Relaxed surfaces of TaAs (P-6m2)

Miller indices refer to the conventional cell with roughly a = 3.4 Å, c = 3.4 Å. A slab's termination, or an adsorbate's site, needn't be the most stable one. Unless it was free, the lattice is the bulk crystal's, which may come from another functional.

A (21-31) slab (15 As and 15 Ta atoms), relaxed in r2SCAN+rVV10 with the first 14 atoms held:
30
Lattice="4.8391 0 0 -1.1115 6.7244 0 0 0 30.5849" pbc="T T F"
Ta 1.269 1.979 11.68
As 3.688 1.551 12.561
Ta 3.728 4.155 12.737
As 1.308 3.727 13.618
Ta 1.347 6.331 13.794
As 3.767 5.903 14.676
Ta 0.079 1.782 14.852
As 2.498 1.354 15.733
Ta 2.537 3.958 15.909
As 0.118 3.53 16.79
Ta 0.157 6.134 16.967
As 2.577 5.706 17.848
Ta 3.728 1.586 18.024
As 1.308 1.158 18.905
As 0.189 5.233 7.331
Ta 2.606 5.329 8.229
As 3.725 1.248 8.463
Ta 1.297 0.624 9.184
Ta 0.173 4.269 9.725
As 2.598 3.766 10.321
Ta 2.556 6.437 10.702
As 0.145 6.085 11.548
Ta 1.332 3.775 19.104
As 3.759 3.338 19.92
Ta 3.819 5.952 20.146
As 1.372 5.499 21.081
Ta 2.553 1.463 21.195
Ta 0.238 3.405 22.13
As 0.125 0.895 22.163
As 2.688 3.59 22.991

A (10-11) slab (7 As and 7 Ta atoms), relaxed in r2SCAN+rVV10 with the first 6 atoms held:
14
Lattice="3.3938 0 0 1.6969 4.5318 0 0 0 28.6958" pbc="T T F"
As 3.394 1.397 11.924
Ta 1.697 3.345 12.297
As 3.394 4.022 14.161
Ta 3.394 1.439 14.534
As 1.697 2.116 16.399
Ta 3.394 4.064 16.772
As 1.697 0.593 7.344
Ta 3.394 2.45 7.96
As 1.697 3.288 9.692
Ta 1.697 0.722 10.021
As 3.394 0.251 18.557
Ta 1.697 2.216 19.137
Ta 3.394 0.506 20.986
As 3.394 3.067 21.177

A (11-20) slab (9 As and 9 Ta atoms), relaxed in r2SCAN+rVV10:
18
Lattice="3.4494 0 0 0 5.8783 0 0 0 28.4753" pbc="T T F"
As 1.725 3.761 7.114
Ta 0 5.503 7.899
As 1.725 1.086 9.098
Ta 0 3.055 9.121
Ta 0 0.061 10.833
As 1.725 3.972 10.859
As 1.725 1.044 12.535
Ta 0 2.998 12.543
Ta 0 0.068 14.238
As 1.725 3.989 14.238
As 1.725 1.044 15.941
Ta 0 2.998 15.933
Ta 0 0.061 17.643
As 1.725 3.972 17.616
As 1.725 1.086 19.377
Ta 0 3.055 19.354
Ta 0 5.503 20.576
As 1.725 3.761 21.361

A (20-21) slab (12 As and 12 Ta atoms), relaxed in r2SCAN+rVV10 with the first 10 atoms held:
24
Lattice="3.3938 0 0 1.6969 7.4988 0 0 0 29.9972" pbc="T T F"
As 3.394 0.051 11.731
Ta 1.697 5.195 12.858
As 3.394 3.224 13.083
Ta 3.394 0.869 14.21
As 3.394 6.398 14.435
Ta 3.394 4.043 15.562
As 1.697 2.072 15.787
Ta 3.394 7.216 16.914
As 1.697 5.246 17.139
Ta 1.697 2.891 18.266
As 3.394 5.188 7.502
Ta 1.697 7.061 7.927
As 1.697 1.255 8.832
Ta 3.394 3.111 9.028
Ta 3.394 6.294 10.047
As 1.697 4.339 10.449
Ta 1.697 2.009 11.501
As 3.394 0.924 18.509
Ta 1.697 6.108 19.66
As 3.394 4.118 19.751
Ta 3.394 1.802 20.955
As 3.394 7.313 21.411
Ta 3.394 4.863 22.086
As 1.697 3.036 22.607
